Relaxed structures: I-42d SiO2(001) on Ia-3 Pr2O3(100)

5 cells of SiO2(001) on 1 of Pr2O3(100), with [2-10] along [001]; the film is strained by +2.7% and +2.7% in the plane and −1.6% along its normal. The learned potential PET-MAD placed the film on the substrate, for up to three pairs of terminations. DFT then relaxed up to 6 Å on each side of the interface, with the rest of the substrate held and the rest of the film rigid, and the same atoms of each slab alone.

The interface (196 O, 64 Pr and 50 Si atoms), relaxed in r2SCAN+rVV10:
310
Lattice="11.216 0 0 0 11.216 0 0 0 56" pbc="T T F"
O 1.601 1.501 7.309
O 4.033 9.737 7.312
Pr 0.566 2.927 8.425
Pr 5.058 8.305 8.429
Pr 2.809 0.007 8.516
Pr 8.416 5.614 8.946
O 9.799 3.868 9.604
O 7.042 7.368 9.598
O 3.98 6.884 9.849
O 4.223 1.483 9.875
O 1.639 4.339 9.852
O 1.393 9.741 9.868
O 1.151 1.519 10.211
O 4.458 9.701 10.217
O 7.068 4.445 10.257
O 9.766 6.784 10.256
Pr 2.883 2.855 11.19
Pr 2.723 8.367 11.187
Pr 5.409 0.249 11.31
Pr 8.449 2.919 11.349
Pr 0.091 5.287 11.259
Pr 5.514 5.934 11.261
Pr 8.376 8.306 11.349
Pr 0.196 10.975 11.306
O 9.941 1.387 12.463
O 4.42 4.256 12.502
O 1.194 6.965 12.502
O 6.885 9.829 12.463
O 6.956 1.651 12.709
O 7.309 6.864 12.749
O 9.872 9.568 12.708
O 3.939 1.216 12.808
O 9.525 4.353 12.752
O 1.662 10.008 12.807
O 1.365 3.948 12.902
O 4.246 7.276 12.899
Pr 8.409 0.002 13.748
Pr 2.805 5.61 13.821
Pr 5.272 2.804 14.153
Pr 10.88 2.804 14.153
Pr 0.336 8.412 14.153
Pr 5.944 8.412 14.153
Pr 2.804 0 14.489
Pr 8.412 5.608 14.489
O 1.365 1.673 15.379
O 6.973 3.935 15.379
O 9.851 7.281 15.379
O 4.243 9.543 15.379
O 9.543 1.227 15.518
O 3.935 4.381 15.518
O 1.673 6.835 15.518
O 7.281 9.989 15.518
O 4.381 1.365 15.826
O 9.989 4.243 15.826
O 6.835 6.973 15.826
O 1.227 9.851 15.826
Pr 0 0.336 16.957
Pr 2.804 2.804 16.957
Pr 8.412 2.804 16.957
Pr 5.608 5.272 16.957
Pr 0 5.944 16.957
Pr 2.804 8.412 16.957
Pr 8.412 8.412 16.957
Pr 5.608 10.88 16.957
O 6.835 1.365 18.088
O 1.227 4.243 18.088
O 4.381 6.973 18.088
O 9.989 9.851 18.088
O 1.673 1.227 18.395
O 7.281 4.381 18.395
O 9.543 6.835 18.395
O 3.935 9.989 18.395
O 9.851 1.673 18.534
O 4.243 3.935 18.534
O 1.365 7.281 18.534
O 6.973 9.543 18.534
Pr 8.412 0 19.424
Pr 2.804 5.608 19.424
Pr 0.336 2.804 19.761
Pr 5.944 2.804 19.761
Pr 5.272 8.412 19.761
Pr 10.88 8.412 19.761
Pr 2.804 0 20.097
Pr 8.412 5.608 20.097
O 4.243 1.673 20.987
O 9.851 3.935 20.987
O 6.973 7.281 20.987
O 1.365 9.543 20.987
O 7.281 1.227 21.126
O 1.673 4.381 21.126
O 3.935 6.835 21.126
O 9.543 9.989 21.126
O 1.227 1.365 21.434
O 6.835 4.243 21.434
O 9.989 6.973 21.434
O 4.381 9.851 21.434
Pr 5.608 0.336 22.565
Pr 2.804 2.804 22.565
Pr 8.412 2.804 22.565
Pr 0 5.272 22.565
Pr 5.608 5.944 22.565
Pr 2.804 8.412 22.565
Pr 8.412 8.412 22.565
Pr 0 10.88 22.565
O 9.989 1.365 23.696
O 4.381 4.243 23.696
O 1.227 6.973 23.696
O 6.835 9.851 23.696
O 3.935 1.227 24.003
O 9.543 4.381 24.003
O 7.281 6.835 24.003
O 1.673 9.989 24.003
O 6.973 1.673 24.142
O 1.365 3.935 24.142
O 4.243 7.281 24.142
O 9.851 9.543 24.142
Pr 8.412 0 25.032
Pr 2.804 5.608 25.032
Pr 5.338 2.817 25.351
Pr 10.932 2.751 25.352
Pr 0.312 8.418 25.377
Pr 5.901 8.415 25.411
Pr 8.42 5.602 25.67
Pr 2.811 11.18 25.74
O 9.819 7.281 26.532
O 7.049 3.909 26.614
O 1.345 1.548 26.741
O 4.023 4.399 26.674
O 7.237 10.031 26.685
O 9.664 1.094 26.824
O 1.638 6.927 26.75
O 4.178 9.555 26.827
O 4.408 1.345 26.938
O 10.088 4.233 26.908
O 6.821 6.963 27.034
O 1.075 9.891 27.129
Pr 2.879 2.92 27.947
Pr 11.207 5.906 28.137
Pr 8.603 2.892 28.192
Pr 8.336 8.379 28.17
Pr 5.712 10.973 28.192
Pr 11.179 0.312 28.317
Pr 5.696 5.293 28.268
Pr 2.625 8.418 28.333
O 3.871 6.612 28.832
O 1.425 4.304 29.032
O 7.271 1.243 29.146
O 7.361 4.215 29.524
O 9.646 6.974 29.494
O 6.804 9.456 29.501
O 4.266 3.372 29.643
O 9.881 9.967 29.586
O 1.242 7.136 29.881
O 10.204 2.237 30.065
Pr 2.811 5.442 30.387
O 2.077 9.994 30.385
O 5.43 0.423 30.808
Pr 6.183 2.816 30.756
O 5.223 5.404 30.843
Pr 8.015 10.853 30.784
Pr 10.719 8.225 30.901
Si 9.874 2.425 31.644
O 8.402 8.579 31.773
O 8.398 1.845 31.949
Si 2.361 9.93 31.947
Si 5.126 0.093 32.319
O 9.987 3.962 32.346
Si 5.34 5.621 32.379
O 2.477 8.35 32.437
O 11.121 1.65 32.456
O 3.707 10.607 32.581
O 6.65 6.477 32.701
Si 7.961 7.433 32.779
O 1.078 10.534 32.812
O 3.848 6.154 32.926
O 9.309 6.488 32.865
O 6.422 10.406 32.853
O 5.18 1.52 33.133
O 5.467 4.114 33.061
Si 0.646 0.728 33.528
Si 9.681 5.03 33.509
Si 3.111 7.445 33.621
Si 5.244 2.844 34.047
Si 7.217 9.779 34.141
O 2.001 1.347 34.189
O 7.561 8.203 34.168
O 8.67 10.475 34.242
O 11 5.341 34.434
O 4.333 8.164 34.387
O 8.409 4.647 34.451
O 1.835 7.043 34.54
O 10.869 0.51 34.79
O 3.891 2.985 34.904
O 6.541 2.79 34.987
O 6.144 9.945 35.349
Si 0.692 6.268 35.414
Si 9.662 10.913 35.45
Si 2.827 1.89 35.466
Si 7.463 3.987 35.575
Si 5.126 8.713 35.681
O 3.681 0.746 36.258
O 6.461 5.041 36.3
O 10.97 7.259 36.305
O 10.358 9.769 36.348
O 8.639 0.541 36.364
O 1.553 5.326 36.397
O 5.961 7.588 36.441
O 1.83 2.661 36.469
O 8.41 3.243 36.627
O 3.982 9.321 36.616
Si 8.424 1.787 37.323
Si 1.695 4.03 37.323
Si 6.181 6.274 37.323
Si 10.668 8.517 37.323
Si 3.938 10.76 37.323
O 7.089 1.65 38.22
O 9.759 1.92 38.221
O 0.359 3.893 38.22
O 3.03 4.163 38.221
O 4.846 6.137 38.22
O 7.516 6.406 38.221
O 9.332 8.38 38.22
O 0.786 8.65 38.221
O 2.603 10.623 38.22
O 5.273 10.893 38.221
Si 6.181 0.665 39.119
Si 10.667 2.908 39.119
Si 3.937 5.152 39.119
Si 8.424 7.395 39.119
Si 1.694 9.638 39.119
O 5.193 1.575 40.015
O 0.437 2.002 40.02
O 9.68 3.818 40.015
O 4.923 4.245 40.02
O 2.95 6.062 40.015
O 9.409 6.488 40.02
O 7.436 8.305 40.015
O 2.68 8.731 40.02
O 0.707 10.548 40.015
O 7.166 10.974 40.02
Si 0.573 0.666 40.915
Si 5.059 2.909 40.915
Si 9.546 5.152 40.915
Si 2.816 7.395 40.915
Si 7.303 9.638 40.915
O 10.454 0.529 41.812
O 1.908 0.798 41.814
O 3.724 2.772 41.812
O 6.394 3.042 41.814
O 8.211 5.015 41.812
O 10.881 5.285 41.814
O 1.481 7.258 41.812
O 4.151 7.528 41.814
O 5.967 9.502 41.812
O 8.638 9.771 41.814
Si 2.816 1.787 42.711
Si 7.302 4.03 42.711
Si 0.573 6.273 42.711
Si 5.059 8.517 42.711
Si 9.545 10.76 42.711
O 8.588 0.491 43.602
O 1.859 2.735 43.602
O 6.345 4.978 43.602
O 10.832 7.221 43.602
O 4.102 9.464 43.602
O 3.739 0.886 43.669
O 8.226 3.129 43.669
O 1.496 5.372 43.669
O 5.983 7.616 43.669
O 10.469 9.859 43.669
Si 8.597 1.817 44.521
Si 1.868 4.06 44.521
Si 6.354 6.303 44.521
Si 10.841 8.546 44.521
Si 4.111 10.789 44.521
O 10.061 2.086 45.14
O 3.331 4.329 45.14
O 7.817 6.573 45.14
O 1.088 8.816 45.14
O 5.574 11.059 45.14
O 7.519 1.572 45.699
O 0.789 3.815 45.699
O 5.276 6.058 45.699
O 9.762 8.302 45.699
O 3.033 10.545 45.699
Si 6.493 0.489 46.302
Si 10.98 2.732 46.302
Si 4.25 4.975 46.302
Si 8.736 7.218 46.302
Si 2.007 9.461 46.302
O 0.564 1.493 46.977
O 5.05 3.736 46.977
O 9.537 5.979 46.977
O 2.807 8.222 46.977
O 7.294 10.466 46.977
O 5.568 1.227 47.4
O 10.055 3.47 47.4
O 3.325 5.713 47.4
O 7.811 7.956 47.4
O 1.082 10.2 47.4
Si 0.082 0.173 47.768
Si 4.568 2.416 47.768
Si 9.055 4.659 47.768
Si 2.325 6.902 47.768
Si 6.811 9.146 47.768
O 10.036 0.043 48.59
O 3.306 2.286 48.59
O 7.793 4.529 48.59
O 1.063 6.772 48.59
O 5.549 9.016 48.59

The strained slab of I-42d SiO2(001) alone (100 O and 50 Si atoms), relaxed in r2SCAN+rVV10:
150
Lattice="11.216 0 0 0 11.216 0 0 0 32" pbc="T T F"
O 5.088 5.637 7.159
O 2.244 11.09 8.211
Si 4.919 5.13 8.579
O 2.685 8.207 8.826
O 4.952 3.497 8.944
O 0.012 1.109 9.01
O 9.019 5.559 8.985
O 6.956 10.082 9.018
Si 2.697 9.791 9.111
O 4.27 10.064 9.445
Si 1.389 0.475 9.522
O 3.588 5.691 9.46
O 6.223 5.634 9.612
O 8.497 1.018 9.674
Si 7.692 6.117 9.765
Si 5.656 10.726 9.757
Si 9.924 1.518 9.944
O 5.491 1.054 10.004
Si 3.087 7.108 9.975
O 10.021 3.19 10.105
O 7.787 7.698 10.062
Si 5.296 2.663 10.248
Si 9.756 4.727 10.199
Si 7.629 9.281 10.263
O 1.605 10.21 10.291
O 2.185 1.504 10.498
O 6.679 3.126 10.945
O 10.964 5.489 10.878
O 4.308 7.728 10.886
O 1.789 7.079 10.951
O 8.88 9.791 11.072
O 8.329 5.163 11.172
O 6.161 9.666 11.181
O 10.513 0.83 11.373
O 4.164 2.898 11.39
Si 2.939 1.956 11.848
Si 0.699 6.352 11.862
Si 7.351 4.063 12.012
Si 5.104 8.562 11.962
Si 9.612 10.896 12.04
O 3.667 0.762 12.691
O 10.921 7.329 12.699
O 1.907 2.76 12.803
O 6.328 4.97 12.843
O 6.109 7.623 12.799
O 8.462 0.443 12.901
O 8.363 3.214 12.913
O 1.512 5.401 12.874
O 4.144 9.422 12.89
O 10.537 9.969 12.982
Si 8.436 1.819 13.738
Si 1.707 4.062 13.738
Si 6.193 6.305 13.738
Si 10.68 8.549 13.738
Si 3.95 10.792 13.738
O 7.101 1.682 14.634
O 9.771 1.952 14.636
O 0.372 3.925 14.634
O 3.042 4.195 14.636
O 4.858 6.168 14.634
O 7.528 6.438 14.636
O 9.345 8.412 14.634
O 0.799 8.681 14.636
O 2.615 10.655 14.634
O 5.285 10.924 14.636
Si 6.193 0.697 15.534
Si 10.679 2.94 15.534
Si 3.95 5.183 15.534
Si 8.436 7.427 15.534
Si 1.706 9.67 15.534
O 5.205 1.607 16.43
O 0.449 2.033 16.435
O 9.692 3.85 16.43
O 4.935 4.277 16.435
O 2.962 6.093 16.43
O 9.422 6.52 16.435
O 7.449 8.337 16.43
O 2.692 8.763 16.435
O 0.719 10.58 16.43
O 7.178 11.006 16.435
Si 0.585 0.697 17.33
Si 5.072 2.94 17.33
Si 9.558 5.184 17.33
Si 2.829 7.427 17.33
Si 7.315 9.67 17.33
O 10.466 0.56 18.227
O 1.92 0.83 18.228
O 3.736 2.804 18.227
O 6.407 3.073 18.228
O 8.223 5.047 18.227
O 10.893 5.316 18.228
O 1.493 7.29 18.227
O 4.163 7.56 18.228
O 5.98 9.533 18.227
O 8.65 9.803 18.228
Si 2.828 1.819 19.126
Si 7.314 4.062 19.126
Si 0.585 6.305 19.126
Si 5.071 8.548 19.126
Si 9.557 10.791 19.126
O 8.601 0.523 20.016
O 1.871 2.766 20.016
O 6.357 5.01 20.016
O 10.844 7.253 20.016
O 4.114 9.496 20.016
O 3.752 0.918 20.084
O 8.238 3.161 20.084
O 1.508 5.404 20.084
O 5.995 7.647 20.084
O 10.481 9.89 20.084
Si 8.61 1.848 20.936
Si 1.88 4.091 20.936
Si 6.366 6.335 20.936
Si 10.853 8.578 20.936
Si 4.123 10.821 20.936
O 10.073 2.118 21.554
O 3.343 4.361 21.554
O 7.83 6.604 21.554
O 1.1 8.848 21.554
O 5.587 11.091 21.554
O 7.531 1.604 22.114
O 0.801 3.847 22.114
O 5.288 6.09 22.114
O 9.774 8.333 22.114
O 3.045 10.576 22.114
Si 6.505 0.52 22.716
Si 10.992 2.764 22.716
Si 4.262 5.007 22.716
Si 8.749 7.25 22.716
Si 2.019 9.493 22.716
O 0.576 1.524 23.392
O 5.063 3.768 23.392
O 9.549 6.011 23.392
O 2.819 8.254 23.392
O 7.306 10.497 23.392
O 5.58 1.258 23.815
O 10.067 3.502 23.815
O 3.337 5.745 23.815
O 7.823 7.988 23.815
O 1.094 10.231 23.815
Si 0.094 0.204 24.182
Si 4.58 2.448 24.182
Si 9.067 4.691 24.182
Si 2.337 6.934 24.182
Si 6.824 9.177 24.182
O 10.048 0.074 25.005
O 3.318 2.318 25.005
O 7.805 4.561 25.005
O 1.075 6.804 25.005
O 5.562 9.047 25.005

The interface (196 O, 64 Pr and 50 Si atoms), relaxed in r2SCAN+rVV10:
310
Lattice="11.216 0 0 0 11.216 0 0 0 56" pbc="T T F"
O 1.799 1.524 6.674
Pr 0.659 2.997 7.778
Pr 5.096 8.176 7.878
Pr 2.752 0.167 8.124
Pr 8.448 5.589 8.377
O 9.906 3.889 8.898
O 6.895 7.386 8.865
O 4.202 1.545 9.243
O 4.031 6.943 9.188
O 1.453 9.72 9.187
O 4.571 9.81 9.182
O 1.657 4.301 9.271
O 1.17 1.422 9.475
O 7.137 4.376 9.655
O 9.678 6.871 9.667
O 8.242 0.109 10.022
Pr 5.766 0.36 10.523
Pr 8.566 2.602 10.546
Pr 2.762 8.471 10.634
Pr 8.255 8.626 10.566
Pr 11.179 10.902 10.565
Pr 2.853 2.781 10.684
Pr 0.035 5.313 10.662
Pr 5.607 5.872 10.684
O 4.397 4.262 11.831
O 1.262 7.02 11.79
O 10.134 1.336 11.897
O 6.666 9.855 11.892
O 7.302 6.941 12.025
O 4.038 1.174 12.147
O 9.546 4.286 12.054
O 9.814 9.493 12.126
O 1.587 10.039 12.102
O 7.018 1.764 12.186
O 4.249 7.276 12.19
O 1.375 3.999 12.265
Pr 8.398 0.019 13.074
Pr 2.816 5.629 13.164
Pr 5.272 2.804 13.492
Pr 10.88 2.804 13.492
Pr 0.336 8.412 13.492
Pr 5.944 8.412 13.492
Pr 2.804 0 13.828
Pr 8.412 5.608 13.828
O 1.365 1.673 14.718
O 6.973 3.935 14.718
O 9.851 7.281 14.718
O 4.243 9.543 14.718
O 9.543 1.227 14.857
O 3.935 4.381 14.857
O 1.673 6.835 14.857
O 7.281 9.989 14.857
O 4.381 1.365 15.164
O 9.989 4.243 15.164
O 6.835 6.973 15.164
O 1.227 9.851 15.164
Pr 0 0.336 16.296
Pr 2.804 2.804 16.296
Pr 8.412 2.804 16.296
Pr 5.608 5.272 16.296
Pr 0 5.944 16.296
Pr 2.804 8.412 16.296
Pr 8.412 8.412 16.296
Pr 5.608 10.88 16.296
O 6.835 1.365 17.427
O 1.227 4.243 17.427
O 4.381 6.973 17.427
O 9.989 9.851 17.427
O 1.673 1.227 17.734
O 7.281 4.381 17.734
O 9.543 6.835 17.734
O 3.935 9.989 17.734
O 9.851 1.673 17.873
O 4.243 3.935 17.873
O 1.365 7.281 17.873
O 6.973 9.543 17.873
Pr 8.412 0 18.763
Pr 2.804 5.608 18.763
Pr 0.336 2.804 19.1
Pr 5.944 2.804 19.1
Pr 5.272 8.412 19.1
Pr 10.88 8.412 19.1
Pr 2.804 0 19.436
Pr 8.412 5.608 19.436
O 4.243 1.673 20.326
O 9.851 3.935 20.326
O 6.973 7.281 20.326
O 1.365 9.543 20.326
O 7.281 1.227 20.465
O 1.673 4.381 20.465
O 3.935 6.835 20.465
O 9.543 9.989 20.465
O 1.227 1.365 20.772
O 6.835 4.243 20.772
O 9.989 6.973 20.772
O 4.381 9.851 20.772
Pr 5.608 0.336 21.904
Pr 2.804 2.804 21.904
Pr 8.412 2.804 21.904
Pr 0 5.272 21.904
Pr 5.608 5.944 21.904
Pr 2.804 8.412 21.904
Pr 8.412 8.412 21.904
Pr 0 10.88 21.904
O 9.989 1.365 23.035
O 4.381 4.243 23.035
O 1.227 6.973 23.035
O 6.835 9.851 23.035
O 3.935 1.227 23.342
O 9.543 4.381 23.342
O 7.281 6.835 23.342
O 1.673 9.989 23.342
O 6.973 1.673 23.481
O 1.365 3.935 23.481
O 4.243 7.281 23.481
O 9.851 9.543 23.481
Pr 8.412 0 24.371
Pr 2.804 5.608 24.371
Pr 5.327 2.821 24.672
Pr 10.891 2.792 24.715
Pr 0.295 8.393 24.681
Pr 5.93 8.457 24.709
Pr 8.416 5.612 25.035
Pr 2.8 0.02 25.101
O 9.817 7.268 25.938
O 4.231 9.562 25.919
O 6.993 3.943 25.959
O 1.666 6.892 26.038
O 9.585 1.177 26.11
O 1.357 1.706 26.122
O 3.921 4.337 26.105
O 7.244 10.033 26.081
O 4.515 1.434 26.314
O 1.034 9.893 26.289
O 9.981 4.181 26.394
O 6.833 6.998 26.363
Pr 5.62 5.348 27.449
Pr 2.933 2.8 27.517
Pr 0.036 5.912 27.457
Pr 8.304 8.42 27.54
Pr 2.688 8.623 27.518
Pr 11.181 0.329 27.556
Pr 8.469 2.801 27.586
Pr 5.441 10.929 27.649
O 3.139 10.874 28.284
O 4.139 6.925 28.397
O 1.555 4.441 28.544
O 7.237 4.381 28.915
O 9.602 6.858 28.924
O 10.013 9.83 28.874
O 1.252 7.395 28.956
O 6.987 9.703 28.986
O 6.739 1.412 29.068
O 9.746 1.501 29.064
O 4.325 3.887 29.123
Pr 2.879 5.803 29.794
Pr 8.361 11.134 30.031
Pr 10.734 8.142 30.197
Pr 6.052 3.243 30.269
O 5.148 5.281 31.535
O 1.85 7.395 31.554
O 8.655 9.025 31.6
O 8.627 0.954 32.556
O 6.904 7.141 32.624
Si 7.674 8.584 32.731
Si 5.873 5.894 32.767
Si 1.52 7.731 33.017
O 6.542 9.786 33.102
O 1.987 0.845 33.233
O 11.116 7.98 33.221
O 9.207 3.573 33.37
Si 9.293 1.948 33.498
O 6.71 4.596 33.549
O 2.118 9.217 33.568
O 4.787 6.407 33.894
Si 2.59 10.673 33.878
O 2.043 6.597 34.078
O 8.568 8.395 34.148
O 4.157 10.787 34.12
O 10.72 1.581 34.241
Si 7.955 4.012 34.325
Si 5.705 10.231 34.381
Si 1.077 1.425 34.469
Si 10.109 8.153 34.464
Si 3.452 6.149 34.715
O 7.906 2.374 34.968
O 6.341 0.26 35.234
O 3.424 4.577 35.154
O 1.692 2.611 35.329
O 10.314 6.792 35.338
O 5.602 8.902 35.282
O 1.447 11.167 35.305
O 10.627 9.416 35.384
O 8.355 4.947 35.552
O 3.598 7.116 36.019
Si 7.141 1.356 36.084
Si 2.652 3.627 36.183
Si 9.408 5.905 36.309
Si 0.394 10.256 36.288
Si 4.819 8.085 36.404
O 8.24 0.58 36.994
O 6.229 2.304 37.039
O 3.644 2.733 37.1
O 1.759 4.587 37.119
O 1.403 9.344 37.12
O 10.826 0.122 37.184
O 10.342 4.924 37.18
O 8.57 6.925 37.229
O 5.877 7.158 37.175
O 4.127 9.246 37.297
Si 9.443 0.311 38.048
Si 4.957 2.554 38.048
Si 0.47 4.797 38.048
Si 7.2 7.04 38.048
Si 2.714 9.284 38.048
O 4.82 1.219 38.945
O 9.576 1.646 38.947
O 0.334 3.462 38.945
O 5.09 3.889 38.947
O 7.063 5.705 38.945
O 0.603 6.132 38.947
O 2.577 7.948 38.945
O 7.333 8.375 38.947
O 9.306 10.191 38.945
O 2.846 10.618 38.947
Si 3.835 0.31 39.844
Si 10.565 2.553 39.844
Si 6.078 4.796 39.844
Si 1.592 7.04 39.844
Si 8.321 9.283 39.844
O 2.928 1.296 40.745
O 0.259 1.566 40.741
O 9.658 3.539 40.745
O 6.988 3.809 40.741
O 5.171 5.782 40.745
O 2.502 6.053 40.741
O 0.685 8.025 40.745
O 9.231 8.296 40.741
O 7.415 10.269 40.745
O 4.745 10.539 40.741
Si 1.592 1.432 41.641
Si 8.322 3.675 41.641
Si 3.835 5.919 41.641
Si 10.565 8.162 41.641
Si 6.078 10.405 41.641
O 1.455 0.097 42.537
O 6.211 0.524 42.539
O 8.185 2.34 42.537
O 1.725 2.767 42.539
O 3.698 4.583 42.537
O 8.454 5.011 42.539
O 10.428 6.827 42.537
O 3.968 7.254 42.539
O 5.942 9.07 42.537
O 10.698 9.497 42.539
Si 7.2 1.432 43.437
Si 2.713 3.675 43.437
Si 9.443 5.918 43.437
Si 4.956 8.161 43.437
Si 0.47 10.405 43.437
O 8.148 0.475 44.327
O 3.661 2.718 44.327
O 10.391 4.961 44.327
O 5.904 7.204 44.327
O 1.418 9.448 44.327
O 10.785 0.112 44.394
O 6.299 2.356 44.394
O 1.812 4.599 44.394
O 8.542 6.842 44.394
O 4.056 9.085 44.394
Si 9.473 0.484 45.246
Si 4.986 2.727 45.246
Si 0.5 4.97 45.246
Si 7.229 7.213 45.246
Si 2.743 9.457 45.246
O 9.742 1.947 45.865
O 5.256 4.19 45.865
O 0.769 6.434 45.865
O 7.499 8.677 45.865
O 3.013 10.92 45.865
O 4.742 1.649 46.425
O 0.255 3.892 46.425
O 6.985 6.135 46.425
O 2.498 8.378 46.425
O 9.228 10.621 46.425
Si 3.658 0.623 47.027
Si 10.388 2.866 47.027
Si 5.901 5.109 47.027
Si 1.415 7.352 47.027
Si 8.145 9.596 47.027
O 2.419 1.423 47.702
O 9.149 3.667 47.702
O 4.662 5.91 47.702
O 0.176 8.153 47.702
O 6.905 10.396 47.702
O 11.126 1.941 48.126
O 6.64 4.184 48.126
O 2.153 6.427 48.126
O 8.883 8.671 48.126
O 4.396 10.914 48.126
Si 1.099 0.941 48.493
Si 7.829 3.184 48.493
Si 3.342 5.427 48.493
Si 10.072 7.671 48.493
Si 5.586 9.914 48.493
O 7.699 1.922 49.316
O 3.212 4.165 49.316
O 9.942 6.409 49.316
O 5.456 8.652 49.316
O 0.969 10.895 49.316
